Relaxed structures: P4/nmm WO3(001) on Ia-3 Lu2O3(100)

4 cells of WO3(001) on 1 of Lu2O3(100), with [010] along [001]; the film is strained by −3.5% and −3.5% in the plane and +2.9% along its normal. The learned potential PET-MAD placed the film on the substrate, for up to three pairs of terminations. DFT then relaxed up to 6 Å on each side of the interface, with the rest of the substrate held and the rest of the film rigid, and the same atoms of each slab alone.

The strained slab of P4/nmm WO3(001) alone (144 O and 48 W atoms), relaxed in r2SCAN+rVV10:
192
Lattice="10.2395 0 0 0 10.2395 0 0 0 38.4" pbc="T T F"
O 5.113 5.113 7.031
O 10.232 5.113 7.031
O 5.113 10.233 7.031
O 10.232 10.233 7.031
W 5.117 5.114 8.715
W 10.237 5.114 8.715
W 5.117 10.233 8.715
W 10.237 10.233 8.715
O 3.555 1.039 9.062
O 8.675 1.039 9.062
O 1.044 1.555 9.055
O 6.164 1.555 9.055
O 4.07 3.551 9.061
O 9.19 3.551 9.061
O 1.559 4.066 9.054
O 6.678 4.066 9.054
O 3.555 6.159 9.062
O 8.675 6.159 9.062
O 1.044 6.675 9.055
O 6.164 6.675 9.055
O 4.07 8.671 9.06
O 9.19 8.671 9.061
O 1.559 9.186 9.054
O 6.679 9.186 9.054
W 2.557 2.554 9.537
W 7.677 2.554 9.537
W 2.557 7.673 9.537
W 7.677 7.673 9.537
O 0 5.112 11.116
O 5.12 5.112 11.116
O 0 10.232 11.116
O 5.12 10.232 11.116
O 2.554 2.556 11.258
O 7.673 2.556 11.258
O 2.554 7.675 11.258
O 7.673 7.675 11.258
W 5.118 5.113 12.848
W 10.238 5.113 12.848
W 5.118 10.233 12.848
W 10.238 10.233 12.848
O 3.588 1.027 13.199
O 8.708 1.027 13.199
O 1.026 1.523 13.204
O 6.146 1.523 13.204
O 4.083 3.588 13.204
O 9.203 3.588 13.204
O 1.525 4.083 13.204
O 6.645 4.083 13.204
O 3.588 6.146 13.199
O 8.708 6.146 13.199
O 1.026 6.643 13.204
O 6.146 6.643 13.204
O 4.083 8.708 13.204
O 9.203 8.708 13.204
O 1.525 9.202 13.204
O 6.645 9.202 13.204
W 2.557 2.553 13.539
W 7.677 2.553 13.539
W 2.557 7.673 13.539
W 7.677 7.673 13.539
O 5.118 5.113 15.163
O 10.238 5.113 15.163
O 5.118 10.233 15.163
O 10.238 10.233 15.163
O 2.561 2.555 15.276
O 7.68 2.555 15.276
O 2.561 7.675 15.276
O 7.68 7.675 15.276
W 5.117 5.114 16.9
W 10.236 5.114 16.9
W 5.117 10.233 16.9
W 10.236 10.233 16.9
O 3.588 1.027 17.233
O 8.708 1.027 17.233
O 1.026 1.523 17.239
O 6.146 1.523 17.239
O 4.083 3.588 17.239
O 9.203 3.588 17.239
O 1.525 4.083 17.238
O 6.645 4.083 17.238
O 3.588 6.146 17.233
O 8.708 6.146 17.233
O 1.026 6.643 17.239
O 6.146 6.643 17.239
O 4.083 8.708 17.239
O 9.203 8.708 17.239
O 1.525 9.202 17.238
O 6.645 9.202 17.238
W 2.557 2.553 17.573
W 7.677 2.553 17.573
W 2.557 7.673 17.573
W 7.677 7.673 17.573
O 5.118 5.113 19.198
O 10.238 5.113 19.198
O 5.118 10.233 19.198
O 10.238 10.233 19.198
O 2.561 2.555 19.31
O 7.68 2.555 19.31
O 2.561 7.675 19.31
O 7.68 7.675 19.31
W 5.117 5.114 20.934
W 10.236 5.114 20.934
W 5.117 10.233 20.934
W 10.236 10.233 20.934
O 3.588 1.027 21.268
O 8.708 1.027 21.268
O 1.026 1.523 21.273
O 6.146 1.523 21.273
O 4.083 3.588 21.273
O 9.203 3.588 21.273
O 1.525 4.083 21.272
O 6.645 4.083 21.272
O 3.588 6.146 21.268
O 8.708 6.146 21.268
O 1.026 6.643 21.273
O 6.146 6.643 21.273
O 4.083 8.708 21.273
O 9.203 8.708 21.273
O 1.525 9.202 21.272
O 6.645 9.202 21.272
W 2.557 2.553 21.608
W 7.677 2.553 21.608
W 2.557 7.673 21.608
W 7.677 7.673 21.608
O 5.118 5.113 23.232
O 10.238 5.113 23.232
O 5.118 10.233 23.232
O 10.238 10.233 23.232
O 2.561 2.555 23.345
O 7.68 2.555 23.345
O 2.561 7.675 23.345
O 7.68 7.675 23.345
W 5.117 5.114 24.969
W 10.236 5.114 24.969
W 5.117 10.233 24.969
W 10.236 10.233 24.969
O 3.588 1.027 25.302
O 8.708 1.027 25.302
O 1.026 1.523 25.308
O 6.146 1.523 25.308
O 4.083 3.588 25.308
O 9.203 3.588 25.308
O 1.525 4.083 25.307
O 6.645 4.083 25.307
O 3.588 6.146 25.302
O 8.708 6.146 25.302
O 1.026 6.643 25.308
O 6.146 6.643 25.308
O 4.083 8.708 25.308
O 9.203 8.708 25.308
O 1.525 9.202 25.307
O 6.645 9.202 25.307
W 2.557 2.553 25.642
W 7.677 2.553 25.642
W 2.557 7.673 25.642
W 7.677 7.673 25.642
O 5.115 5.111 27.256
O 10.234 5.111 27.256
O 5.115 10.231 27.256
O 10.234 10.231 27.256
O 2.559 2.555 27.378
O 7.679 2.555 27.378
O 2.559 7.675 27.378
O 7.679 7.675 27.378
W 0 5.114 28.971
W 5.12 5.114 28.971
W 0 10.233 28.971
W 5.12 10.233 28.971
O 1.01 1.494 29.448
O 6.13 1.494 29.448
O 1.01 6.614 29.448
O 6.13 6.614 29.448
O 3.618 1.005 29.455
O 8.737 1.005 29.455
O 4.105 3.615 29.459
O 9.225 3.615 29.459
O 1.497 4.1 29.453
O 6.616 4.1 29.453
O 3.618 6.124 29.455
O 8.737 6.124 29.455
O 4.105 8.735 29.459
O 9.225 8.735 29.459
O 1.497 9.22 29.453
O 6.616 9.22 29.453
W 2.561 2.552 29.792
W 7.681 2.552 29.792
W 2.561 7.672 29.792
W 7.681 7.672 29.792
O 2.552 2.555 31.477
O 7.671 2.555 31.477
O 2.552 7.675 31.477
O 7.671 7.675 31.477
